Relaxed structures from a DFT study of one Cd atom on free-standing graphene with a single C vacancy

They can include metastable forms and reference structures, such as a clean host or a free molecule. Learned potentials proposed many of the starting structures, and made any amorphous part.

A slab (C71Cd), relaxed in r2SCAN+rVV10:
72
Lattice="14.7285 0 0 -7.3642 12.7552 0 0 0 14" pbc="T T F"
C 4.912 0.018 5.791
C 2.461 0.061 5.782
C 0.162 1.268 5.837
C 4.946 1.434 5.789
C 2.533 1.463 5.758
C 1.283 2.103 5.785
C 6.166 2.139 5.822
C 3.734 2.157 5.769
C -1.18 3.444 5.846
C 1.249 3.524 5.792
C 3.714 3.568 5.79
C 6.162 3.558 5.835
C 0.013 4.207 5.806
C 2.471 4.247 5.792
C 4.934 4.272 5.823
C -2.448 5.637 5.827
C -0.006 5.639 5.803
C 2.453 5.66 5.816
C 9.825 5.674 5.85
C -3.681 6.38 5.834
C -1.232 6.357 5.81
C 1.216 6.357 5.814
C -3.707 7.818 5.827
C -1.248 7.784 5.809
C 1.205 7.776 5.84
C -2.476 8.512 5.809
C -0.024 8.491 5.826
C -2.485 9.932 5.802
C -0.029 9.912 5.839
C -4.972 10.012 5.845
C -1.252 10.632 5.813
C -3.715 10.665 5.804
C -3.689 12.076 5.79
C -1.236 12.051 5.815
C -6.186 12.262 5.834
C 7.357 0.001 5.85
C 7.383 1.42 5.854
C 9.832 1.404 5.942
C 13.587 1.969 5.902
C 8.612 2.125 5.888
C 11.076 2.095 5.948
C 8.612 3.546 5.871
C 11.069 3.516 5.879
C -2.421 4.195 5.853
C 9.84 4.247 5.864
C 7.385 4.265 5.858
C 4.92 5.685 5.855
C 7.376 5.687 5.872
C 3.678 6.373 5.852
C 6.145 6.397 5.89
C 8.597 6.401 5.865
C 3.662 7.784 5.898
C 6.131 7.814 5.944
C 8.578 7.829 5.879
C 2.428 8.485 5.894
C 7.352 8.547 5.949
C -4.943 8.563 5.853
C 2.417 9.9 5.946
C 1.197 10.617 5.893
C 8.497 10.785 5.901
C 1.207 12.036 5.896
C 12.298 1.359 6.035
C 4.885 8.492 5.96
C 7.325 9.972 6.036
C 2.432 12.741 5.958
C 4.859 9.895 6.072
C 3.634 10.603 6.055
C 3.634 12.017 6.071
C 6.072 10.609 6.223
C 4.859 12.711 6.222
C 5.985 11.96 6.543
Cd 7.337 12.743 8.242

A slab (C71Cd), relaxed in r2SCAN+rVV10:
72
Lattice="14.7285 0 0 -7.3642 12.7552 0 0 0 14" pbc="T T F"
C 7.363 0.001 5.922
C 7.363 1.417 5.927
C 6.135 2.126 5.938
C 8.59 2.126 5.938
C 6.136 3.544 5.931
C 8.59 3.544 5.93
C 4.908 4.252 5.939
C 7.363 4.252 5.922
C 9.818 4.252 5.937
C -2.457 5.673 5.927
C -0.001 5.674 5.94
C 2.454 5.673 5.93
C 4.908 5.669 5.927
C 7.363 5.669 5.93
C 9.818 5.669 5.924
C -1.229 6.38 5.916
C 1.226 6.38 5.918
C 3.681 6.378 5.922
C 6.136 6.378 5.939
C 8.59 6.378 5.937
C 11.045 6.378 5.918
C -3.681 7.793 5.927
C -1.228 7.796 5.899
C 1.225 7.796 5.902
C 3.678 7.793 5.932
C -2.455 8.503 5.916
C -0.002 8.504 5.897
C 2.452 8.503 5.921
C -2.452 9.919 5.939
C -0.001 9.92 5.902
C 2.45 9.919 5.944
C -1.227 10.629 5.918
C 1.224 10.629 5.921
C -1.225 12.046 5.93
C 1.223 12.046 5.932
C 4.916 0 5.978
C 9.81 0 5.981
C 4.912 1.417 5.982
C 9.815 1.417 5.983
C 3.68 2.126 6.036
C 11.046 2.126 6.036
C 3.682 3.546 5.983
C 11.044 3.546 5.981
C -2.46 4.258 5.977
C -0.001 4.26 6.017
C 2.457 4.259 5.979
C 6.134 7.792 5.984
C 8.592 7.792 5.981
C -4.907 8.497 5.976
C 4.904 8.497 5.981
C 7.363 8.505 6.036
C -4.901 9.909 6.048
C -3.677 10.626 6.014
C 3.674 10.626 6.021
C -3.668 12.044 6.048
C -1.233 3.558 6.05
C 1.231 3.558 6.051
C 4.898 9.909 6.054
C 3.666 12.043 6.054
C 2.463 1.423 6.157
C 12.263 1.423 6.157
C -1.234 2.144 6.197
C 1.232 2.144 6.198
C 7.363 9.909 6.157
C -6.126 10.616 6.194
C 6.122 10.616 6.199
C -4.893 12.751 6.194
C 4.89 12.751 6.199
C -0.001 1.516 6.372
C -6.055 11.999 6.363
C 6.051 11.998 6.37
Cd 0.001 0 8.103

A slab (C71), relaxed in r2SCAN+rVV10:
71
Lattice="14.7285 0 0 -7.3642 12.7552 0 0 0 14" pbc="T T F"
C 4.91 0.016 6.841
C 2.454 0.052 6.821
C 0.143 1.284 6.796
C 4.942 1.432 6.85
C 2.524 1.458 6.83
C -1.141 1.986 6.829
C 1.271 2.101 6.824
C 3.725 2.152 6.844
C -1.18 3.457 6.804
C 1.245 3.525 6.827
C 8.612 3.547 6.835
C 11.069 3.524 6.815
C -2.421 4.203 6.801
C 0.015 4.214 6.806
C 2.468 4.246 6.843
C 9.841 4.25 6.81
C 7.385 4.265 6.84
C -2.445 5.642 6.791
C -0.003 5.644 6.81
C 7.377 5.686 6.836
C 9.827 5.675 6.796
C -3.678 6.381 6.789
C -1.229 6.361 6.798
C 1.218 6.36 6.837
C 8.6 6.399 6.811
C -3.701 7.818 6.79
C -1.244 7.786 6.807
C 8.586 7.826 6.815
C -2.471 8.512 6.797
C -0.02 8.493 6.837
C -4.936 8.559 6.8
C -2.478 9.932 6.808
C -4.961 10.006 6.803
C -1.248 10.632 6.835
C -3.709 10.663 6.804
C -6.216 10.775 6.827
C -3.69 12.073 6.825
C -1.236 12.051 6.849
C -6.182 12.238 6.793
C 7.357 0.002 6.867
C 7.382 1.42 6.863
C 9.832 1.406 6.888
C 12.297 1.378 6.918
C 6.162 2.137 6.856
C 8.612 2.125 6.861
C 11.078 2.102 6.869
C 3.71 3.565 6.851
C 6.16 3.557 6.853
C 4.931 4.27 6.857
C 2.454 5.66 6.851
C 4.92 5.684 6.865
C 3.679 6.373 6.87
C 6.146 6.398 6.863
C 1.208 7.779 6.854
C 3.665 7.785 6.892
C 6.133 7.813 6.89
C 2.431 8.488 6.891
C 4.889 8.493 6.918
C 7.359 8.545 6.869
C -0.024 9.913 6.853
C 2.421 9.902 6.92
C 7.341 9.962 6.917
C 1.201 10.618 6.889
C 1.209 12.038 6.889
C 2.434 12.744 6.915
C 4.865 9.899 6.98
C 3.644 10.609 6.976
C 6.09 10.615 7.047
C 3.641 12.02 6.979
C 4.873 12.723 7.048
C 5.997 11.967 7.211
